Relaxed point defects in CsYGeS4 (P21)

Each is one defect in a periodic cell, named by the atoms that it adds and removes. Nearby atoms may have rearranged, and its site needn't be the most stable one. Unless it was free, the lattice is the bulk crystal's, which may come from another functional.

S in place of one Ge atom (Cs8Ge7S33Y8, charge +2), loosely relaxed in r2SCAN:
56
Lattice="-3.688 6.7765 -8.8291 -3.688 -6.7765 -8.8291 -12.9581 0 0.3608" pbc="T T T"
Cs -7.171 -0.128 -13.719
Cs -13.456 -0.063 -13.564
Cs -10.513 -3.433 -12.565
Cs -10.569 3.352 -12.509
Cs -16.934 -3.381 -12.429
Cs -16.872 3.434 -12.296
S -9.879 -0.096 -11.412
S -16.374 -0.05 -11.319
S -6.639 -1.69 -10.587
S -6.542 5.092 -10.572
S -6.286 -5.051 -10.398
S -13.123 -1.721 -10.363
S -6.37 1.715 -10.385
S -13.023 5.016 -10.379
Ge -5.108 -0.097 -10.284
S -12.836 1.707 -10.236
S -12.838 -5.12 -10.129
Ge -11.596 -0.122 -10.062
S -9.493 -3.965 -9.266
S -9.563 2.802 -9.237
Y -8.326 0.168 -9.095
S -16.044 2.832 -9.057
Y -14.827 0.207 -9.039
S -15.967 -4.003 -8.946
Y -5.689 -3.173 -8.455
Y -5.572 3.524 -8.351
Y -11.916 -3.236 -8.285
S -4.282 -0.632 -8.286
Y -12.018 3.473 -8.161
S -4.24 6.204 -8.22
S -10.843 -0.603 -8.028
S -10.754 6.198 -8.019
Ge -8.769 -3.518 -7.215
Ge -8.772 3.271 -7.22
S -15.236 -3.558 -7.116
S -7.531 -1.674 -7.058
S -7.501 5.094 -7.082
Ge -15.257 3.221 -7.026
S -7.194 -5.063 -6.913
S -14.129 -1.853 -6.947
S -7.253 1.674 -6.911
S -13.951 5.032 -6.864
S -13.769 1.577 -6.752
S -13.903 -5.006 -6.706
S -3.811 -3.526 -6.213
S -4.009 3.285 -6.029
S -10.527 -3.522 -5.901
S -10.476 3.293 -5.844
Cs -3.459 0.03 -4.895
Cs -9.806 -0.015 -4.723
S -6.141 -0.084 -2.587
S -12.577 0.014 -2.395
Ge -1.346 -0.1 -1.396
Ge -7.835 -0.142 -1.208
Y -4.576 0.127 -0.276
Y -11.039 -0.065 -0.14

S in place of one Ge atom (Cs8Ge7S33Y8, charge +1, atomic moments summing to 0.7 μB), loosely relaxed in r2SCAN:
56
Lattice="-3.688 6.7765 -8.8291 -3.688 -6.7765 -8.8291 -12.9581 0 0.3608" pbc="T T T"
Cs -7.11 -0.112 -13.732
Cs -13.469 -0.047 -13.566
Cs -10.504 -3.422 -12.551
Cs -10.551 3.375 -12.524
Cs -16.915 -3.388 -12.401
Cs -16.899 3.372 -12.336
S -9.824 -0.064 -11.448
S -16.28 -0.084 -11.256
S -6.592 -1.707 -10.594
S -6.601 5.032 -10.567
S -6.357 -5.109 -10.424
S -13.047 -1.698 -10.401
S -6.287 1.68 -10.366
S -13.058 5.046 -10.383
Ge -5.03 -0.147 -10.252
S -12.8 1.717 -10.206
S -12.865 -5.092 -10.129
Ge -11.531 -0.098 -10.081
S -9.55 -3.973 -9.252
S -9.545 2.811 -9.239
Y -8.27 0.158 -9.116
S -16.139 -4.148 -9.02
S -16.024 2.811 -9.03
Y -14.72 0.165 -8.91
Y -5.712 -3.253 -8.451
S -4.224 -0.711 -8.261
Y -5.554 3.508 -8.346
Y -12.009 -3.171 -8.221
Y -12.012 3.523 -8.167
S -4.293 6.161 -8.236
S -10.746 -0.567 -8.064
S -10.769 6.2 -8.028
S -15.386 -3.514 -7.176
Ge -8.803 -3.522 -7.223
Ge -8.759 3.266 -7.221
S -7.535 -1.694 -7.074
S -7.494 5.086 -7.075
Ge -15.241 3.288 -7.018
S -7.262 -5.099 -6.916
S -13.861 -1.602 -6.878
S -7.244 1.665 -6.907
S -13.956 5.114 -6.874
S -13.99 -4.947 -6.762
S -13.716 1.698 -6.711
S -3.971 -3.617 -6.206
S -3.995 3.301 -6.015
S -10.528 -3.501 -5.872
S -10.463 3.302 -5.846
Cs -3.368 -0.023 -4.93
Cs -9.863 -0.027 -4.74
S -6.178 -0.069 -2.597
S -12.643 -0.063 -2.426
Ge -1.404 -0.155 -1.418
Ge -7.872 -0.115 -1.212
Y -4.613 0.109 -0.28
Y -11.098 0.002 -0.14

Cs in place of one S atom (Cs9Ge8S31Y8, charge +1), loosely relaxed in r2SCAN:
56
Lattice="-3.688 6.7765 -8.8291 -3.688 -6.7765 -8.8291 -12.9581 0 0.3608" pbc="T T T"
Cs -6.773 -0.206 -13.811
Cs -13.627 -0.135 -13.643
Cs -8.167 3.199 -12.668
Cs -10.468 -3.409 -12.596
Cs -11.58 3.38 -12.637
Cs -16.608 3.352 -12.353
Cs -16.676 -3.458 -12.324
S -9.848 0.033 -11.528
S -16.265 -0.128 -11.213
S -6.595 -1.684 -10.644
S -6.498 5.098 -10.565
S -6.345 -5.076 -10.529
S -13.044 -1.726 -10.428
S -6.237 1.693 -10.377
S -12.805 -5.095 -10.299
S -13.183 5.081 -10.316
Ge -5.017 -0.157 -10.227
Ge -11.533 -0.125 -10.114
S -12.876 1.65 -10.132
S -9.59 -4.024 -9.331
S -9.573 2.819 -9.335
Y -8.288 0.161 -9.15
S -16.029 2.759 -9.016
S -16.059 -3.979 -8.946
Y -14.73 0.044 -8.846
Y -5.598 -3.236 -8.61
Y -5.51 3.561 -8.351
Y -12.161 -3.303 -8.207
S -4.294 -0.658 -8.194
Y -12.047 3.518 -8.195
S -4.28 6.238 -8.223
S -10.708 -0.617 -8.128
S -10.745 6.178 -8.125
Ge -8.741 -3.517 -7.371
Ge -8.755 3.302 -7.325
S -7.478 -1.696 -7.165
S -7.511 5.127 -7.139
S -7.135 -5.046 -7.024
S -7.25 1.702 -6.984
Ge -15.216 3.271 -7.029
S -13.963 -1.719 -6.875
S -13.948 5.087 -6.893
Ge -15.423 -3.521 -6.752
S -13.706 -5.104 -6.713
S -13.706 1.677 -6.687
S -10.459 -3.524 -5.988
S -3.985 3.344 -6.026
S -10.451 3.305 -5.933
Cs -3.166 0.14 -4.946
Cs -9.902 0.045 -4.821
S -6.184 -0.256 -2.696
S -12.574 -0.059 -2.425
Ge -1.313 -0.053 -1.427
Ge -7.887 -0.162 -1.297
Y -4.602 0.131 -0.358
Y -11.057 0.233 -0.035

Cs in place of one S atom (Cs9Ge8S31Y8, charge +3), relaxed in r2SCAN:
56
Lattice="-3.688 6.7765 -8.8291 -3.688 -6.7765 -8.8291 -12.9581 0 0.3608" pbc="T T T"
Cs -7.371 -0.057 -13.709
Cs -13.449 -0.128 -13.502
Cs -10.464 -3.45 -12.585
Cs -17.008 -3.385 -12.48
Cs -10.391 3.237 -12.513
Cs -17.432 3.117 -12.192
S -16.46 -0.005 -11.463
S -10.007 -0.3 -11.274
S -6.626 -1.731 -10.603
S -6.603 5.069 -10.582
S -6.324 -5.094 -10.539
S -13.008 5.018 -10.389
Ge -5.111 -0.144 -10.32
S -6.416 1.65 -10.309
S -12.723 1.757 -10.258
S -12.796 -5.104 -10.213
S -13.345 -1.637 -9.753
Ge -11.651 -0.141 -9.838
S -9.326 -3.959 -9.305
Y -14.973 0.604 -9.272
S -16.018 -4.058 -9.21
S -9.557 2.759 -9.202
S -16.092 3.146 -9.172
Y -8.303 0.079 -9.062
Y -5.6 -3.273 -8.525
S -4.121 -0.65 -8.388
Y -5.641 3.586 -8.361
Y -11.709 -3.413 -8.336
S -4.274 6.317 -8.278
Y -11.991 3.568 -8.165
S -10.727 6.249 -8.012
S -10.706 -0.642 -7.891
Ge -15.421 -3.947 -7.187
Ge -8.633 -3.552 -7.207
Ge -8.777 3.228 -7.188
S -7.386 -1.718 -7.063
Ge -15.313 3.465 -7.113
S -7.543 5.083 -7.053
S -7.099 -5.133 -6.962
S -7.215 1.664 -6.895
S -13.893 1.757 -6.911
S -13.956 5.201 -6.886
S -13.551 -4.824 -6.681
S -3.878 -3.322 -6.114
S -4.039 3.427 -6.097
S -10.407 -3.583 -5.911
S -10.493 3.226 -5.824
Cs -13.137 -1.065 -5.68
Cs -3.978 0.158 -5.045
Cs -9.378 -0.003 -4.668
S -6.148 -0.132 -2.582
S -12.601 -0.179 -2.494
Ge -1.376 -0.12 -1.492
Ge -7.828 -0.146 -1.201
Y -11.064 -0.032 -0.257
Y -4.543 0.103 -0.293

Cs in place of one S atom (Cs9Ge8S31Y8, charge -1), loosely relaxed in r2SCAN:
56
Lattice="-3.688 6.7765 -8.8291 -3.688 -6.7765 -8.8291 -12.9581 0 0.3608" pbc="T T T"
Cs -7.077 -0.388 -13.714
Cs -13.275 -0.104 -13.628
Cs -8.159 3.157 -12.71
Cs -11.647 3.426 -12.536
Cs -10.215 -3.348 -12.409
Cs -16.726 3.392 -12.376
Cs -16.449 -3.308 -12.234
S -9.964 0.228 -11.603
S -15.754 0.253 -11.369
Ge -4.877 -0.397 -10.883
S -6.368 -5.116 -10.587
S -6.494 5.06 -10.635
S -7.394 -1.963 -10.524
S -6.206 1.582 -10.541
S -12.944 -1.729 -10.409
S -12.818 -5.085 -10.229
S -13.191 5.098 -10.207
Ge -11.505 -0.077 -10.055
S -12.794 1.722 -9.991
S -9.578 2.871 -9.303
Y -8.184 0.14 -9.215
S -9.691 -4.176 -9.148
S -15.947 2.825 -9.027
S -16.177 -4.062 -8.857
Y -14.796 0.14 -8.926
Y -14.794 -6.519 -8.789
Y -5.788 -3.057 -8.797
S -4.338 -0.699 -8.576
Y -5.514 3.404 -8.509
S -4.312 6.149 -8.271
Y -12.166 -3.265 -8.143
S -10.617 -0.645 -8.123
Y -12.024 3.549 -8.077
S -10.726 6.161 -8.046
Ge -8.754 -3.522 -7.268
Ge -8.7 3.28 -7.319
S -7.411 5.075 -7.189
S -7.116 -5.043 -7.028
S -7.486 -1.701 -7.033
S -7.208 1.67 -6.989
Ge -15.223 3.292 -6.99
S -13.992 -1.668 -6.928
S -13.996 5.13 -6.79
S -13.732 -5.069 -6.688
Ge -15.452 -3.473 -6.735
S -13.703 1.727 -6.6
S -4.069 3.232 -6.1
S -10.47 -3.501 -5.874
S -10.352 3.32 -5.868
Cs -3.251 0.057 -5.091
Cs -9.854 0.049 -4.801
S -6.219 -0.253 -2.637
S -12.551 -0.029 -2.428
Ge -1.326 -0.075 -1.468
Ge -7.899 -0.149 -1.2
Y -4.574 0.108 -0.329

Cs in place of one S atom (Cs9Ge8S31Y8, charge -3), loosely relaxed in r2SCAN:
56
Lattice="-3.688 6.7765 -8.8291 -3.688 -6.7765 -8.8291 -12.9581 0 0.3608" pbc="T T T"
Cs -13.55 -0.255 -13.879
Cs -7.224 -0.04 -13.624
Cs -10.505 -3.323 -12.526
Cs -12.191 3.233 -12.471
Cs -16.692 -3.219 -12.204
Cs -16.745 3.497 -12.194
Cs -8.848 3.505 -11.555
S -9.758 0.178 -11.278
S -15.661 0.381 -11.303
Ge -4.928 -0.288 -10.802
S -6.267 5.064 -10.597
S -6.167 -5.025 -10.353
S -12.885 -1.689 -10.394
S -7.006 -2.014 -10.282
S -6.36 1.643 -10.343
S -12.751 -5.225 -10.234
Ge -11.392 -0.15 -9.864
S -13.674 4.77 -9.94
S -12.545 1.716 -9.697
S -9.585 -4.083 -9.186
S -15.986 -3.991 -8.952
Y -8.013 -0.054 -8.959
Y -14.773 0.244 -8.868
S -16.112 2.74 -8.792
S -4.268 -0.705 -8.584
S -10.661 5.884 -8.575
Y -5.557 -3.195 -8.368
Y -12.07 -3.385 -8.291
Y -5.643 3.414 -8.298
S -4.197 6.203 -8.16
S -10.54 -0.776 -7.954
Y -12.225 3.734 -7.908
Ge -9.015 3.109 -7.665
S -7.633 4.966 -7.311
Ge -8.771 -3.57 -7.209
Ge -15.195 -3.472 -6.971
S -7.262 -5.17 -6.864
S -13.883 -1.682 -6.92
S -7.341 1.653 -6.879
S -7.486 -1.8 -6.769
Ge -15.351 3.323 -6.8
S -13.69 -5.077 -6.619
S -13.838 1.74 -6.457
S -14.099 5.167 -6.507
S -10.615 -3.649 -5.965
S -3.944 -3.412 -5.958
S -10.465 3.282 -5.854
S -4.161 3.354 -5.869
Cs -3.268 0.003 -5.053
Cs -9.953 0.099 -4.725
S -5.633 0.281 -2.758
S -12.505 0.114 -2.401
Ge -7.793 -0.42 -1.877
Ge -1.204 -0.032 -1.352
Y -4.521 0.197 -0.382
Y -10.955 0.132 0.014

Cs in place of one S atom (Cs9Ge8S31Y8, charge +2, atomic moments summing to 0.6 μB), relaxed in r2SCAN:
56
Lattice="-3.688 6.7765 -8.8291 -3.688 -6.7765 -8.8291 -12.9581 0 0.3608" pbc="T T T"
Cs -6.849 -0.233 -13.816
Cs -13.592 -0.125 -13.632
Cs -8.091 3.206 -12.731
Cs -10.503 -3.407 -12.604
Cs -11.595 3.386 -12.636
Cs -16.696 -3.445 -12.343
Cs -16.548 3.362 -12.306
S -9.876 0.049 -11.527
S -16.29 -0.12 -11.213
S -6.648 -1.655 -10.678
S -6.497 5.086 -10.566
S -6.338 -5.09 -10.535
S -13.068 -1.72 -10.396
S -6.25 1.699 -10.362
S -13.162 5.072 -10.319
S -12.814 -5.091 -10.245
Ge -5.045 -0.155 -10.233
Ge -11.558 -0.107 -10.113
S -12.889 1.671 -10.145
S -9.524 -4.005 -9.338
S -9.571 2.832 -9.345
Y -8.314 0.192 -9.15
S -16.034 2.754 -9
S -16.125 -4.035 -8.882
Y -14.758 0.101 -8.872
Y -5.724 -3.188 -8.665
Y -12.026 -3.273 -8.261
Y -5.521 3.552 -8.331
S -4.297 -0.704 -8.21
Y -12.04 3.514 -8.176
S -4.275 6.222 -8.218
S -10.743 -0.619 -8.12
S -10.746 6.198 -8.108
Ge -8.733 -3.514 -7.344
Ge -8.761 3.304 -7.322
S -7.497 -1.674 -7.154
S -7.515 5.13 -7.137
S -7.115 -5.03 -7.013
S -7.263 1.699 -6.977
Ge -15.224 3.249 -7.006
Ge -15.172 -3.54 -6.945
S -13.955 5.069 -6.873
S -13.937 -1.701 -6.849
S -13.642 -5.134 -6.715
S -13.712 1.654 -6.686
S -10.459 -3.533 -5.987
S -3.994 3.332 -6.011
S -10.45 3.307 -5.927
Cs -3.251 0.158 -4.935
Cs -9.88 0.049 -4.808
S -6.188 -0.255 -2.69
S -12.563 -0.048 -2.406
Ge -1.315 -0.073 -1.42
Ge -7.879 -0.155 -1.281
Y -4.596 0.112 -0.357
Y -11.053 0.119 -0.052

Cs in place of one S atom (Cs9Ge8S31Y8, charge -2, atomic moments summing to 0.6 μB), loosely relaxed in r2SCAN:
56
Lattice="-3.688 6.7765 -8.8291 -3.688 -6.7765 -8.8291 -12.9581 0 0.3608" pbc="T T T"
Cs -13.708 -0.226 -13.879
Cs -7.053 -0.064 -13.611
Cs -10.657 -3.372 -12.661
Cs -12.144 3.392 -12.579
Cs -16.82 -3.311 -12.241
Cs -16.676 3.434 -12.137
Cs -8.84 3.503 -11.558
S -9.706 0.08 -11.292
S -15.972 0.004 -11.204
S -6.292 5.087 -10.536
S -6.569 -1.821 -10.401
S -12.926 -1.682 -10.419
S -12.767 -5.207 -10.295
S -6.186 -4.989 -10.278
Ge -4.952 -0.133 -10.302
S -6.425 1.716 -10.24
S -13.707 4.751 -10.022
Ge -11.41 -0.144 -9.936
S -12.629 1.694 -9.882
S -9.498 -3.942 -9.295
S -15.946 -3.935 -8.95
Y -8.084 -0.054 -8.945
Y -14.707 0.134 -8.801
S -16.149 2.665 -8.816
S -10.712 5.94 -8.597
Y -12.052 -3.403 -8.359
Y -5.464 -3.235 -8.265
S -4.208 -0.646 -8.213
Y -5.656 3.478 -8.244
S -4.176 6.215 -8.133
S -10.601 -0.7 -7.979
Y -12.226 3.703 -8.018
Ge -9.069 3.151 -7.682
Ge -8.76 -3.557 -7.266
S -7.687 4.995 -7.277
Ge -15.131 -3.519 -6.951
S -7.27 -5.149 -6.857
S -7.469 -1.782 -6.861
S -13.809 -1.734 -6.885
S -7.432 1.658 -6.909
Ge -15.345 3.264 -6.847
S -13.632 -5.136 -6.664
S -14.088 5.106 -6.584
S -13.802 1.686 -6.549
S -10.608 -3.643 -6.043
S -3.867 -3.48 -5.914
S -10.535 3.315 -5.891
S -4.116 3.315 -5.858
Cs -3.091 0.011 -4.896
Cs -10.052 0.136 -4.744
S -5.624 0.304 -2.776
S -12.56 0.112 -2.396
Ge -7.772 -0.374 -1.933
Ge -1.224 -0.009 -1.304
Y -4.556 0.215 -0.379
Y -10.943 0.106 -0.032

Cs in place of one Y atom (Cs9Ge8S32Y7, charge -2), relaxed in r2SCAN:
56
Lattice="-3.688 6.7765 -8.8291 -3.688 -6.7765 -8.8291 -12.9581 0 0.3608" pbc="T T T"
S -14.537 -0.432 -16.854
Cs -7.165 -0.082 -13.671
Cs -13.578 -0.044 -13.64
Cs -10.63 -3.503 -12.569
Cs -10.624 3.292 -12.543
Cs -16.509 -3.38 -12.277
Cs -16.672 3.351 -12.304
S -10.445 -0.164 -11.952
S -16.052 0.014 -11.203
S -6.063 -1.903 -10.816
S -6.003 1.808 -10.583
S -6.595 5.056 -10.571
S -6.379 -5.11 -10.385
S -13.289 -1.822 -10.388
Ge -4.898 -0.088 -10.324
S -13.111 5.076 -10.349
S -12.88 -5.068 -10.226
Ge -11.782 -0.169 -10.239
S -12.941 1.743 -10.244
Cs -8.378 -0.064 -9.4
S -9.635 3.166 -9.319
S -9.579 -3.843 -9.243
S -16.03 -4.049 -8.952
S -15.961 2.829 -8.928
Y -14.654 0.116 -8.786
Y -5.551 -3.236 -8.398
Y -5.531 3.479 -8.384
Y -12.11 -3.217 -8.185
S -4.239 -0.565 -8.24
Y -12.061 3.52 -8.173
S -4.28 6.169 -8.221
S -11.298 -0.527 -8.1
Ge -8.729 3.326 -7.317
Ge -8.74 -3.503 -7.209
S -7.486 5.151 -7.119
S -7.316 -5.186 -6.986
Ge -15.292 -3.586 -6.914
S -7.368 -1.822 -6.861
S -7.189 1.806 -6.907
Ge -15.233 3.278 -6.902
S -13.962 5.101 -6.794
S -13.731 -5.149 -6.661
S -14.044 -1.774 -6.733
S -13.703 1.694 -6.591
S -4.095 -3.556 -5.987
S -4.037 3.3 -5.965
S -10.488 -3.455 -5.874
S -10.433 3.302 -5.914
Cs -3.423 -0.062 -4.912
Cs -9.764 -0.042 -4.927
S -6.219 -0.089 -2.629
S -12.618 -0.072 -2.385
Ge -1.397 -0.129 -1.403
Ge -7.912 -0.093 -1.236
Y -4.646 0.091 -0.297
Y -11.08 0.112 -0.026

Cs in place of one Y atom (Cs9Ge8S32Y7, charge -1, atomic moments summing to 0.7 μB), relaxed in r2SCAN:
56
Lattice="-3.688 6.7765 -8.8291 -3.688 -6.7765 -8.8291 -12.9581 0 0.3608" pbc="T T T"
S -14.511 -0.429 -16.857
Cs -7.155 -0.079 -13.675
Cs -13.612 -0.045 -13.619
Cs -10.625 -3.502 -12.556
Cs -10.636 3.284 -12.532
Cs -16.529 -3.379 -12.286
Cs -16.672 3.367 -12.312
S -10.447 -0.171 -11.955
S -16.049 0.025 -11.174
S -6.076 -1.899 -10.814
S -5.989 1.801 -10.575
S -6.581 5.056 -10.57
S -6.371 -5.108 -10.385
S -13.318 -1.813 -10.392
Ge -4.898 -0.105 -10.301
S -13.102 5.074 -10.348
S -12.868 -5.075 -10.229
Ge -11.784 -0.177 -10.249
S -12.933 1.74 -10.235
Cs -8.381 -0.038 -9.392
S -9.58 -3.87 -9.257
S -9.629 3.212 -9.325
S -15.997 -4.038 -8.969
S -15.941 2.83 -8.936
Y -14.641 0.123 -8.756
Y -5.505 -3.247 -8.44
Y -5.483 3.519 -8.418
Y -12.134 -3.229 -8.191
S -4.248 -0.574 -8.221
Y -12.087 3.525 -8.173
S -4.281 6.185 -8.221
S -11.295 -0.55 -8.11
Ge -8.77 3.357 -7.314
Ge -8.789 -3.543 -7.222
S -7.471 5.164 -7.066
S -7.326 -5.213 -6.943
Ge -15.292 -3.588 -6.914
S -7.356 -1.893 -6.874
S -7.186 1.862 -6.914
Ge -15.234 3.281 -6.899
S -13.964 5.104 -6.792
S -13.734 -5.154 -6.664
S -14.04 -1.778 -6.723
S -13.704 1.697 -6.579
S -4.113 -3.566 -6.01
S -4.049 3.312 -5.98
S -10.51 -3.465 -5.879
S -10.45 3.303 -5.911
Cs -9.816 -0.052 -4.906
Cs -3.404 -0.052 -4.907
S -6.209 -0.1 -2.64
S -12.607 -0.067 -2.392
Ge -1.378 -0.124 -1.411
Ge -7.897 -0.1 -1.243
Y -4.639 0.084 -0.335
Y -11.07 0.112 -0.031

Y in place of one S atom (Cs8Ge8S31Y9, charge +1), relaxed in r2SCAN:
56
Lattice="-3.688 6.7765 -8.8291 -3.688 -6.7765 -8.8291 -12.9581 0 0.3608" pbc="T T T"
Cs -7.094 -0.035 -13.668
Cs -13.837 -0.138 -13.518
Cs -10.703 -3.52 -12.76
Cs -10.761 2.995 -12.703
Cs -16.787 3.403 -12.408
Cs -16.873 -3.24 -12.255
S -9.923 -0.366 -11.489
S -16.3 0.078 -11.101
S -6.308 5.035 -10.831
S -7.732 2.14 -10.605
S -6.36 -1.557 -10.487
S -6.224 -4.953 -10.441
S -13.127 -1.75 -10.306
S -13.066 4.983 -10.284
S -12.693 -5.128 -10.209
Ge -11.521 -0.249 -10.022
S -12.577 1.707 -10.023
Y -8.816 4.31 -9.978
Ge -5.017 0.314 -9.928
S -9.486 -3.884 -9.224
Y -8.23 -0.129 -9.22
S -15.975 2.802 -9.098
Y -8.098 -6.206 -8.995
S -15.873 -3.955 -9.001
Y -14.718 0.138 -8.875
Y -5.657 3.103 -8.662
Y -5.353 -3.087 -8.358
S -4.304 6.228 -8.261
S -10.548 6.002 -8.179
Y -12.011 -3.266 -8.133
S -4.051 -0.67 -8.08
S -10.662 -0.647 -8.025
Y -12.198 3.511 -7.899
S -7.59 4.853 -7.645
Ge -9.138 3.004 -7.471
Ge -8.667 -3.479 -7.182
S -7.48 1.546 -7.06
Ge -15.138 -3.498 -6.953
S -7.385 -1.709 -6.99
Ge -15.411 3.291 -7.016
S -7.133 -5.099 -6.856
S -13.83 -1.702 -6.8
S -14.119 5.115 -6.794
S -13.619 -5.13 -6.703
S -13.873 1.724 -6.597
S -4.278 3.256 -6.19
S -3.897 -3.487 -5.966
S -10.381 -3.554 -5.835
S -10.509 3.252 -5.734
Cs -3.291 0.051 -4.919
Cs -9.88 -0.105 -4.729
S -6.069 -0.311 -2.602
S -12.521 0.048 -2.429
Ge -1.28 -0.026 -1.447
Ge -7.86 -0.209 -1.241
Y -11.089 0.17 -0.036

Y in place of one S atom (Cs8Ge8S31Y9, charge +3), relaxed in r2SCAN:
56
Lattice="-3.688 6.7765 -8.8291 -3.688 -6.7765 -8.8291 -12.9581 0 0.3608" pbc="T T T"
S -14.612 -0.229 -16.67
Cs -7.307 -0.13 -13.788
Cs -13.51 0.086 -13.517
Cs -11.536 3.539 -12.814
Cs -10.634 -3.38 -12.663
Cs -16.989 3.202 -12.452
Cs -16.986 -3.557 -12.356
S -9.532 0.399 -11.29
S -16.145 -0.191 -11.238
S -6.376 -1.992 -10.712
S -6.259 1.533 -10.574
S -6.757 4.829 -10.468
S -6.484 -5.275 -10.367
S -12.742 -5.119 -10.395
S -12.89 -1.165 -10.366
Ge -4.974 -0.3 -10.38
Y -8.866 2.974 -10.165
S -13.263 5.067 -10.087
Ge -11.209 0.152 -9.824
S -11.544 2.337 -9.7
S -9.482 -3.961 -9.369
Y -7.968 -0.428 -9.167
S -16.023 -3.995 -9.109
S -16.012 2.749 -9.054
Y -14.885 0.129 -8.793
Y -5.542 3.408 -8.36
Y -5.51 -3.459 -8.337
Y -12.018 -3.257 -8.316
S -4.383 -0.624 -8.263
S -4.366 6.087 -8.252
S -10.442 -0.782 -8.023
S -7.867 1.929 -7.81
Y -12.167 3.977 -7.67
Ge -9.103 3.88 -7.41
Ge -8.773 -3.548 -7.321
Ge -15.226 -3.548 -7.073
S -7.345 -1.825 -7.017
S -13.966 -1.714 -6.952
Ge -15.338 3.208 -6.99
S -7.309 -5.15 -6.861
S -13.667 -5.107 -6.853
S -13.688 1.721 -6.757
S -7.337 5.13 -6.849
S -14.319 5.167 -6.65
S -3.968 -3.568 -6.053
S -10.534 -3.458 -6.009
S -4.135 3.056 -6.038
S -10.431 3.555 -5.65
Cs -3.403 -0.211 -4.872
Cs -10.345 0.157 -4.804
S -12.794 -0.261 -2.441
S -6.128 -0.912 -2.23
Ge -1.482 -0.246 -1.406
Ge -7.944 -0.215 -1.121
Y -4.607 0.018 -0.063
Y -11.189 0.175 -0.071

Y in place of one S atom (Cs8Ge8S31Y9, charge +5), relaxed in r2SCAN:
56
Lattice="-3.688 6.7765 -8.8291 -3.688 -6.7765 -8.8291 -12.9581 0 0.3608" pbc="T T T"
Cs -14.227 -0.253 -13.84
Cs -7.107 0.131 -13.686
Cs -11.457 3.129 -12.785
Cs -10.223 -3.199 -12.449
Cs -16.932 3.414 -12.4
Cs -16.957 -3.336 -12.31
S -16.352 0.055 -11.189
S -9.54 1.202 -10.684
S -6.523 5.118 -10.727
S -6.595 -1.687 -10.55
S -12.688 -1.529 -10.563
S -6.287 -4.967 -10.485
S -13.338 5.037 -10.401
S -12.636 -5.199 -10.297
Ge -5.086 -0.084 -10.217
S -6.371 1.821 -10.186
Y -8.74 3.887 -10.187
S -12.903 1.752 -10.021
Ge -11.415 0.145 -9.859
S -9.519 -3.982 -9.326
Y -8.214 -6.326 -9.247
S -15.957 -3.895 -9.091
S -15.848 2.902 -8.981
Y -14.798 0.151 -8.871
Y -7.969 -0.097 -8.82
S -10.532 5.585 -8.471
Y -5.453 -3.281 -8.322
Y -12.034 -3.226 -8.295
Y -5.276 3.502 -8.323
S -4.39 -0.508 -8.176
Y -12.5 3.639 -8.151
S -4.39 6.235 -8.232
S -10.536 -0.672 -8.028
S -7.682 4.69 -7.681
Ge -8.759 -3.666 -7.264
S -7.275 -5.319 -6.958
Ge -15.196 -3.461 -7.047
S -13.906 -1.645 -6.982
S -7.425 -1.924 -6.915
Ge -15.266 3.324 -6.857
S -13.666 -5.058 -6.799
Ge -8.656 2.988 -6.738
S -14.093 5.235 -6.747
S -7.151 1.501 -6.58
S -13.783 1.716 -6.562
S -10.661 2.894 -6.126
S -10.536 -3.658 -6.005
S -3.944 -3.417 -6.039
S -4.054 3.371 -5.925
Cs -3.274 -0.015 -4.977
Cs -10.103 -0.248 -4.72
S -6.113 -0.687 -2.74
S -12.632 -0.009 -2.435
Ge -7.924 -0.368 -1.436
Ge -1.328 0.016 -1.433
Y -11.1 0.248 -0.091

Y in place of one S atom (Cs8Ge8S31Y9, charge -1), loosely relaxed in r2SCAN:
56
Lattice="-3.688 6.7765 -8.8291 -3.688 -6.7765 -8.8291 -12.9581 0 0.3608" pbc="T T T"
Cs -13.804 -0.133 -13.626
Cs -7.048 -0.038 -13.602
Cs -10.758 3.142 -12.71
Cs -16.848 -3.232 -12.184
Cs -16.347 3.444 -12.223
S -9.947 -0.389 -11.53
S -16.321 0.062 -11.03
S -5.97 4.767 -10.854
S -7.668 2.091 -10.665
S -6.38 -1.586 -10.401
S -6.209 -5.033 -10.292
S -13.146 -1.759 -10.325
S -12.649 1.705 -10.15
Y -8.59 4.409 -10.174
S -12.813 -5.175 -10.144
Ge -11.557 -0.225 -10.08
S -13.636 4.832 -10.099
Ge -5.022 0.296 -9.816
S -9.545 -3.639 -9.257
Y -8.261 -0.077 -9.22
Y -8.435 -6.065 -9.115
S -15.928 -3.956 -8.877
S -15.998 2.661 -8.937
Y -14.713 0.097 -8.817
S -10.69 5.856 -8.689
Y -5.623 3.136 -8.561
Y -5.399 -3.129 -8.274
Y -12.114 -3.338 -8.191
S -4.245 6.11 -8.197
S -10.729 -0.542 -8.061
Y -12.25 3.606 -8.065
S -4.04 -0.712 -7.992
S -7.603 4.987 -7.75
Ge -9.154 3.123 -7.62
Ge -8.712 -3.376 -7.186
S -7.524 1.638 -7.083
S -7.277 -5.06 -6.872
S -7.425 -1.626 -6.932
Ge -15.35 3.239 -6.898
Ge -15.173 -3.517 -6.844
S -13.82 -1.742 -6.77
S -13.647 -5.137 -6.577
S -13.744 1.696 -6.617
S -14.094 5.078 -6.638
S -4.203 3.184 -6.045
S -10.456 -3.524 -5.896
S -3.942 -3.494 -5.866
S -10.51 3.404 -5.86
Cs -2.885 0 -4.857
Cs -10.158 0.058 -4.813
Cs -6.942 3.026 -3.828
S -5.339 -0.171 -2.701
S -12.549 0.205 -2.371
Ge -8.143 -0.459 -1.874
Ge -1.27 -0.122 -1.366
Y -11.033 0.15 0.027
